Relaxed structures: amorphous Ti38Hf33La29 oxide

A learned potential made each cell by melting and quenching, and DFT then relaxed it at 0 K.

A cell of the glass, with its volume free (Hf12La10O65Ti13), relaxed in r2SCAN+rVV10:
100
Lattice="10.946 0 0 0 10.946 0 0 0 10.946" pbc="T T T"
O 7.122 8.173 0.083
Ti 8.386 1.723 0.265
O 4.318 2.158 0.631
O 1.162 5.046 0.619
La 7.29 5.596 0.584
O 10.052 2.363 0.849
O 1.74 2.616 0.898
O 9.682 5.257 0.959
O 3.142 8.343 0.997
Hf 5.236 8.547 1.05
O 5.544 10.539 1.12
O 3.571 5.427 1.254
Ti 2.13 6.595 1.256
La 9.188 9.219 1.456
Ti 0.322 3.535 1.57
O 7.616 1.739 1.884
O 5.853 6.935 2.108
O 0.226 10.364 2.205
O 5.723 4.134 2.43
O 0.515 7.137 2.378
O 8.32 7.37 2.775
La 3.279 2.394 2.863
Hf 9.751 5.998 2.875
O 3.621 0.155 3.003
O 8.445 4.329 2.973
Ti 7.057 3.038 3.122
O 0.435 4.628 3.137
Hf 4.568 5.633 3.098
O 0.594 2.226 3.175
O 2.854 6.835 3.193
O 4.963 8.947 3.213
O 7.298 9.953 3.195
Ti 5.458 10.893 3.162
La 2.295 9.183 3.334
Ti 0.036 0.547 3.588
O 5.514 1.765 3.58
Hf 6.678 8.028 3.932
O 3.218 4.489 4.157
O 9.294 0.616 4.285
Hf 1.423 5.916 4.472
O 5.847 6.178 4.628
O 1.188 10.79 4.722
O 7.499 2.829 4.876
O 10.084 5.942 4.874
La 9.861 3.295 4.952
Ti 7.957 10.519 5.078
O 5.966 10.726 5.197
O 1.154 7.789 5.251
O 8.326 8.78 5.292
O 3.276 9.383 5.682
O 3.302 2.412 5.836
O 5.883 8.259 5.819
O 1.216 4.51 5.882
O 3.167 6.359 5.982
Ti 3.217 4.164 6.173
La 5.762 2.072 6.314
O 0.268 2.073 6.389
O 5.004 4.483 6.568
Hf 5.167 6.533 6.605
Ti 2.423 8.049 6.553
O 7.932 0.5 6.734
Ti 4.971 9.709 6.729
La 1.894 0.485 6.903
La 9.002 6.662 6.944
O 4.298 0.313 7.193
O 9.662 4.243 7.159
Hf 0.749 3.521 7.681
O 4.078 8.079 7.687
O 7.229 3.444 7.975
O 2.598 4.378 7.968
O 6.657 6.856 8.006
O 1.638 8.931 8.013
O 10.766 6.949 8.27
O 10.432 10.679 8.343
O 6.21 9.868 8.359
Hf 8.419 0.101 8.609
O 1.643 2.025 8.746
O 8.55 8.887 8.661
Ti 8.947 3.796 8.846
O 4.742 2.301 8.968
Hf 10.679 8.82 9.088
O 9.31 1.945 9.169
Ti 6.695 8.305 9.163
O 10.853 4.082 9.443
O 8.732 5.58 9.397
Ti 6.235 3.225 9.459
Hf 2.842 8.703 9.789
O 6.899 1.166 9.89
O 3.317 10.65 9.9
O 4.864 8.206 10.044
O 5.502 4.73 10.099
La 3.158 3.902 10.241
Hf 10.707 5.972 10.254
O 1.759 6.956 10.269
Hf 4.904 0.738 10.416
La 0.593 0.897 10.443
O 1.006 9.569 10.437
O 7.782 3.455 10.607
O 9.973 7.813 10.751
O 9.041 10.91 10.803

A cell of the glass, with its volume free (Hf11La10O63Ti13), relaxed in r2SCAN+rVV10:
97
Lattice="10.8717 0 0 0 10.8717 0 0 0 10.8717" pbc="T T T"
O 10.757 9.502 0.036
O 7.513 3.32 0.156
O 0.501 2.817 0.346
O 8.644 7.154 0.487
Ti 9.461 2.908 0.626
La 0.498 5.462 0.724
La 4.046 6.281 0.738
Ti 6.849 8.693 0.725
O 5.322 9.778 0.744
O 8.961 1.271 1.13
O 1.925 7.548 1.107
Hf 5.812 3.102 1.216
O 6.39 5.215 1.36
Ti 2.008 2.318 1.544
O 2.309 4.123 1.696
O 9.625 4.131 2.03
O 7.674 9.652 1.99
O 5.943 7.675 2.055
O 0.925 1.095 2.466
O 5.996 1.551 2.698
La 9.705 10.735 2.776
O 3.237 2.077 3.022
O 3.86 6.402 3.126
O 5.338 3.999 3.187
O 0.779 5.799 3.215
O 3.127 9.942 3.2
Hf 6.17 6.071 3.258
O 9.999 8.384 3.346
La 5.544 9.966 3.251
O 8.185 6.063 3.532
La 1.735 8.026 3.494
Hf 9.924 5.062 3.808
La 2.922 4.463 4.032
Hf 2.222 0.616 4.068
Ti 5.618 2.45 4.273
Ti 8.891 7.735 4.571
O 6.977 7.958 4.607
O 0.597 10.405 4.675
O 10.262 3.475 4.837
O 8.849 0.68 4.927
O 7.084 3.078 5.178
O 5.565 5.824 5.21
O 6.008 0.758 5.34
O 4.784 8.964 5.316
O 9.891 6.486 5.413
O 1.596 2.144 5.454
O 4.261 2.906 5.542
O 3.377 0.152 5.864
Ti 5.664 7.557 5.946
O 1.759 8.061 5.88
O 9.201 9.114 6.019
Ti 7.704 1.541 6.128
O 1.593 4.793 6.078
Hf 10.341 0.118 6.303
Ti 0.405 3.426 6.319
O 9.754 1.99 6.945
Ti 2.267 9.434 6.938
Hf 3.007 1.94 6.973
Hf 5.258 10.402 6.959
La 5.777 4.38 7.117
O 1.285 0.225 7.312
O 6.571 8.538 7.283
O 7.296 0.061 7.36
O 10.306 4.574 7.489
La 0.519 6.643 7.452
O 5.003 6.63 7.601
O 3.874 8.995 7.615
Ti 8.392 9.149 7.686
O 7.326 2.568 7.758
O 3.963 3.475 8.074
O 9.693 10.395 8.208
O 4.145 0.799 8.255
O 1.551 2.644 8.271
O 9.183 7.676 8.39
O 1.402 8.735 8.399
Hf 8.942 3.616 8.487
O 7.427 5.027 8.698
Ti 5.072 7.968 8.874
O 5.572 9.877 9.106
La 0.572 0.69 9.593
O 9.467 2.076 9.638
Hf 2.877 3.548 9.698
La 7.512 0.793 9.783
O 2.18 5.318 9.927
O 3.543 7.838 9.892
O 0.25 7.165 9.955
O 7.992 9.35 10.044
O 6.152 7.13 10.216
Ti 9.592 8.257 10.212
Hf 4.249 0.064 10.272
O 9.476 4.653 10.251
Ti 1.721 8.446 10.359
O 2.386 10.17 10.507
Hf 7.603 5.534 10.623
O 5.534 1.498 10.82
O 2.846 1.754 10.837
O 4.507 4.03 10.868

A cell of the glass, with its volume free (Hf11La10O63Ti13), relaxed in r2SCAN+rVV10:
97
Lattice="10.8385 0 0 0 10.8385 0 0 0 10.8385" pbc="T T T"
O 2.852 4.493 0.017
O 5.471 4.908 0.363
O 0.655 7.544 0.499
Hf 5.102 8.8 0.464
O 8.979 9.326 0.523
O 4.855 2.266 0.654
Ti 9.255 2.636 0.847
O 7.835 3.952 0.779
Ti 10.387 5.99 0.879
O 6.628 7.404 0.904
O 7.328 1.707 1.017
Ti 0.119 9.458 1.067
O 10.584 4.181 1.166
Hf 2.501 0.534 1.333
Ti 7.327 5.676 1.28
O 6.353 10.2 1.451
Hf 3.912 3.823 1.611
O 2.044 9.343 1.56
O 0.488 0.331 1.699
Hf 2.387 7.375 1.839
O 2.429 2.491 2.143
O 8.87 6.365 2.114
Ti 5.827 1.119 2.256
O 4.386 8.19 2.271
O 9.577 2.251 2.549
O 3.539 5.659 2.488
O 0.697 6.258 2.599
O 4.087 0.472 2.678
La 8.033 8.578 2.689
O 6.452 5.364 2.918
O 10.365 8.843 2.851
O 4.976 2.912 3.181
Hf 5.046 6.705 3.424
La 0.247 3.942 3.523
O 6.843 1.091 3.668
O 2.34 7.881 3.833
La 10.496 0.351 3.98
Hf 3.328 1.932 4.152
O 6.485 7.904 4.303
O 1.96 0.506 4.373
Hf 0.46 7.512 4.398
La 6.919 3.323 4.569
O 2.379 3.612 4.571
O 8.933 4.478 4.693
O 9.297 7.432 5.189
O 10.488 2.262 5.294
O 0.317 5.637 5.27
O 4.515 6.525 5.324
O 0.237 9.337 5.371
O 8.722 10.475 5.619
La 2.813 9.508 5.723
O 4.446 1.468 5.772
Ti 9.361 5.643 6.001
La 2.637 5.344 6.126
O 5.226 3.886 6.345
O 7.254 5.666 6.308
Hf 6.054 7.593 6.255
Ti 9.432 9.013 6.325
O 1.686 7.508 6.411
O 5.043 9.249 6.502
O 7.847 2.225 6.574
Ti 9.647 2.405 6.825
O 7.62 8.566 7.07
La 6.651 0.105 7.207
Ti 4.216 2.551 7.326
O 10.005 4.16 7.3
O 2.557 3.056 7.403
Ti 6.26 4.837 7.614
O 9.341 6.453 7.834
O 10.694 1.322 7.985
O 10.242 9.096 8.008
O 2.469 9.749 8.105
O 5.489 6.438 8.181
O 4.401 0.983 8.328
O 2.594 5.675 8.462
O 4.937 3.771 8.843
La 1.233 7.72 8.777
O 8.434 10.462 8.803
O 7.449 4.359 8.91
Ti 10.211 0.005 9.119
Ti 9.353 4.944 9.07
Ti 3.1 0.139 9.242
O 6.75 1.435 9.327
La 8.155 8.006 9.317
La 1.296 3.48 9.436
Hf 4.111 5.638 9.738
O 9.773 3.301 9.77
O 0.164 5.597 9.809
O 6.3 9.396 9.768
O 0.618 9.891 10.112
O 2.117 1.349 10.251
Hf 6.354 3.075 10.372
Hf 7.576 0.088 10.641
O 8.729 6.072 10.552
O 9.498 0.989 10.664
O 3.636 7.38 10.683
O 3.813 10.329 10.799

A cell of the glass, with its volume free (Hf11La10O63Ti13), relaxed in r2SCAN+rVV10:
97
Lattice="10.8081 0 0 0 10.8081 0 0 0 10.8081" pbc="T T T"
La 7.784 1.824 0.025
Hf 0.675 2.033 0.034
Ti 4.762 6.48 0.028
Ti 4.371 1.362 0.346
O 6.238 5.632 0.386
O 2.755 7.319 0.483
O 10.659 8.557 0.629
O 0.256 6.053 0.67
O 8.261 10.127 0.836
O 2.508 1.601 0.898
O 5.291 2.668 1.019
O 5.43 8.09 1.14
Hf 2.082 5.292 1.275
Ti 7.319 8.529 1.324
O 8.167 3.904 1.452
Hf 3.588 9.028 1.513
O 10.306 1.713 1.818
O 8.508 7.17 1.752
O 4.638 0.012 1.878
O 3.974 5.49 2.083
O 1.099 3.827 2.248
Hf 10.499 7.261 2.319
O 1.956 9.739 2.374
Hf 9.864 3.6 2.46
O 7.116 1.349 2.616
La 6.13 4.229 2.583
O 1.606 6.573 2.885
O 7.27 9.115 3.033
La 9.095 10.805 3.114
Ti 5.561 0.763 3.312
La 2.129 1.927 3.308
O 9.982 5.508 3.283
O 3.977 8.241 3.641
O 4.491 2.223 3.661
O 10.466 8.738 3.661
Hf 3.333 6.29 3.999
Ti 1.229 9.72 4.048
O 7.399 5.647 4.057
O 0.363 0.465 4.239
O 9.188 3.122 4.233
O 2.895 4.153 4.432
O 2.841 0.122 4.692
O 5.434 10.36 4.718
O 6.451 3.121 4.837
Ti 8.962 5.363 4.895
La 6.767 7.799 4.918
O 4.917 5.62 5.054
Ti 3.872 9.431 5.181
O 8.186 0.366 5.251
Hf 4.622 3.425 5.478
O 8.999 7.028 5.51
O 1.924 8.877 5.553
O 1.092 2.718 5.653
O 2.267 6.322 5.716
Hf 8.025 2.292 5.756
Ti 1.552 4.447 5.793
O 10.706 5.137 6.034
O 4.671 8.285 6.384
O 8.303 4.28 6.541
O 3.868 2.012 6.606
O 10.357 9.9 6.588
La 0.203 7.562 6.689
O 7.673 8.965 6.744
La 1.341 0.748 6.794
Ti 8.786 10.552 6.978
O 9.445 1.625 7.196
O 6.69 1.787 7.257
O 5.196 4.219 7.367
O 2.246 4.439 7.538
La 3.995 6.305 7.451
Ti 6.928 4.643 7.74
O 3.245 10.554 7.748
O 6.886 6.446 7.869
Hf 5.035 1.075 8.039
La 10.266 3.743 8.131
O 5.483 9.9 8.374
O 2.362 7.88 8.542
Hf 6.897 8.508 8.522
O 1.272 2.257 8.813
O 8.26 10.219 8.834
O 10.669 6.119 8.852
O 10.61 8.757 8.918
Ti 3.72 9.203 8.863
Ti 2.802 3.614 9.128
O 7.722 3.95 9.189
O 5.003 7.631 9.316
O 3.916 2.213 9.381
O 3.781 5.218 9.798
O 5.845 0.914 10.041
Hf 0.887 7.455 9.98
O 10.355 0.467 10.218
O 7.918 8.013 10.185
Ti 9.563 9.664 10.167
O 9.985 3.333 10.456
O 3.458 9.931 10.488
O 1.769 3.939 10.567
La 8.609 5.69 10.596

A cell of the glass, with its volume free (Hf12La10O65Ti13), relaxed in r2SCAN+rVV10:
100
Lattice="10.9878 0 0 0 10.9878 0 0 0 10.9878" pbc="T T T"
Hf 7.82 3.807 0.069
O 10.735 10.587 0.054
Ti 9.127 0.469 0.534
O 5.996 7.715 0.544
O 10.607 1.967 0.593
O 6.006 4.564 0.559
Hf 8.026 7.572 0.643
Hf 4.382 9.089 0.596
O 2.675 10.272 0.565
O 7.692 1.905 0.711
Ti 2.368 5.926 1.112
La 0.727 8.711 1.086
O 1.228 4.266 1.275
La 5.544 1.371 1.373
O 9.324 4.165 1.448
O 9.869 7.257 1.351
O 8.426 9.896 1.42
O 3.084 1.941 1.535
O 3.266 7.587 1.5
O 3.683 4.795 1.94
Ti 10.282 2.67 2.207
Ti 2.434 3.403 2.339
O 4.593 10.253 2.417
Hf 5.643 5.11 2.474
O 7.464 6.36 2.468
O 9.352 1.111 2.66
O 1.489 6.423 2.682
O 6.018 3.16 2.813
O 0.923 2.416 3.25
O 5.068 6.99 3.23
O 1.786 9.137 3.16
La 9.991 5.955 3.289
La 2.346 0.217 3.38
O 6.687 0.586 3.357
Hf 8.484 10.351 3.428
Hf 3.082 7.545 3.65
O 6.918 9.048 3.832
O 10.003 9.091 3.822
O 9.739 3.549 3.969
O 3.172 3.519 4.074
Ti 6.81 7.194 4.114
Ti 5.38 10.418 4.109
La 7.557 2.686 4.415
O 6.301 5.074 4.526
O 4.259 0.987 4.589
O 4.033 9.094 4.788
O 8.453 6.872 4.915
O 3.658 6.023 5.101
O 1.411 7.473 5.07
O 8.492 0.409 5.234
O 0.54 5.119 5.176
Ti 0.162 8.776 5.234
Hf 0.357 3.206 5.333
Ti 3.587 2.606 5.479
O 1.896 1.645 5.664
O 1.092 10.266 5.659
O 5.9 7.315 5.95
O 5.965 10.345 5.963
Ti 5.403 5.465 6.163
Hf 2.073 5.951 6.273
O 5.045 3.229 6.39
O 9.941 3.013 6.648
O 2.317 3.823 6.631
Ti 7.372 0.276 6.687
O 10.298 8.423 6.75
O 7.329 2.248 6.82
Hf 4.577 8.899 6.817
Ti 1.968 0.247 6.907
O 6.943 5.224 7.223
La 8.192 7.343 7.234
O 2.933 7.774 7.234
O 3.549 10.576 7.353
O 8.143 9.954 7.598
O 4.247 5.466 7.681
Hf 8.495 3.856 7.795
O 9.483 5.556 8.029
Ti 5.708 2.346 8.114
O 1.45 5.739 8.241
O 0.941 0.586 8.306
O 6.203 0.59 8.349
O 6 8.635 8.3
Hf 2.857 4.113 8.678
La 10.229 9.965 8.732
O 4.012 2.446 8.877
O 6.656 3.456 9.168
Hf 2.295 7.389 9.155
Ti 6.917 9.946 9.367
O 0.999 8.777 9.464
O 1.342 3.318 9.595
O 9.156 3.356 9.583
La 5.563 6.186 9.732
O 8.211 8.559 9.828
O 8.43 0.169 9.889
O 3.954 8.155 9.864
La 10.735 5.007 10.054
O 3.331 5.463 10.2
La 1.65 1.161 10.514
O 8.046 5.887 10.529
O 5.77 10.398 10.747
O 1.212 6.69 10.873

A cell of the glass, with its volume free (Hf11La10O65Ti14), relaxed in r2SCAN+rVV10:
100
Lattice="10.9948 0 0 0 10.9948 0 0 0 10.9948" pbc="T T T"
O 4.436 5.29 0.088
Ti 6.263 5.707 0.365
O 1.107 10.778 0.378
O 3.895 2.307 0.488
O 6.451 3.692 0.545
La 9.813 4.669 0.66
O 6.552 10.429 0.652
O 9.161 10.833 0.946
Ti 2.884 5.843 1.13
O 1.133 6.599 1.092
Hf 1.737 8.969 1.113
O 3.521 9.819 1.123
O 0.405 2.47 1.245
Ti 9.271 8.371 1.445
O 9.493 6.674 1.865
La 5.364 8.534 1.969
O 6.286 5.775 2.118
O 2.643 4.345 2.231
O 10.934 8.933 2.236
Ti 6.669 3.571 2.376
O 3.497 6.91 2.4
O 7.821 8.798 2.4
Hf 7.562 10.914 2.378
O 6.847 1.782 2.522
Ti 1.233 3.189 2.658
O 8.439 3.992 2.75
O 10.978 4.626 2.782
O 5.844 10.424 3.341
O 2.205 9.241 3.428
O 5.214 3.483 3.451
La 0.368 6.879 3.569
La 4.54 1.268 3.737
O 2.133 1.825 3.655
O 9.019 10.834 3.877
Ti 9.639 4.008 4.126
La 4.146 5.387 4.124
La 0.452 10.742 4.208
O 10.967 2.648 4.275
O 4.995 7.747 4.472
O 1.822 4.586 4.856
O 9.725 5.611 4.959
O 9.856 8.308 5.03
Hf 3.353 8.83 5.111
O 2.424 7.016 5.208
O 6.177 5.422 5.372
Ti 1.547 2.863 5.477
O 8.656 3.174 5.506
Ti 8.591 10.009 5.476
O 4.046 10.751 5.593
O 3.226 2.287 5.951
O 7.287 8.731 5.96
O 1.793 9.794 6.139
Hf 6.046 7.237 6.218
O 0.927 1.315 6.346
Ti 9.546 7.059 6.337
O 10.139 10.496 6.33
O 7.768 0.378 6.353
O 5.864 2.842 6.534
Hf 7.343 4.205 6.514
Hf 1.983 5.762 6.7
O 0.268 6.827 6.823
Ti 2.589 0.465 6.89
O 3.768 4.763 6.901
O 4.395 8.252 6.955
O 7.982 6.13 7.096
O 0.974 3.962 7.194
La 9.599 1.575 7.367
Ti 4.33 3.04 7.442
La 5.82 10.566 7.377
O 4.135 1.089 7.928
O 9.32 8.015 7.955
La 0.329 9.25 8.036
O 8.153 3.419 8.207
O 5.9 6.686 8.254
O 2.424 6.814 8.466
O 1.849 10.982 8.472
O 7.048 9.145 8.812
O 2.795 2.957 8.919
O 5.306 3.444 9.125
Ti 1.099 3.783 9.071
Hf 7.762 7.248 9.059
Hf 4.326 7.684 9.14
O 4.37 9.583 9.243
O 9.742 0.019 9.307
O 7.003 0.923 9.256
O 0.095 2.388 9.427
O 0.024 5.39 9.552
Hf 7.229 2.788 9.833
Ti 1.3 6.684 10.055
Hf 7.908 10.295 10.194
La 3.355 0.341 10.293
O 7.881 5.568 10.329
O 0.638 8.336 10.252
Ti 3.851 3.632 10.365
O 2.139 4.684 10.515
O 5.892 7.418 10.704
O 8.673 8.361 10.662
O 3.017 7.467 10.82
O 8.888 2.466 10.917
Hf 10.511 1.028 10.963
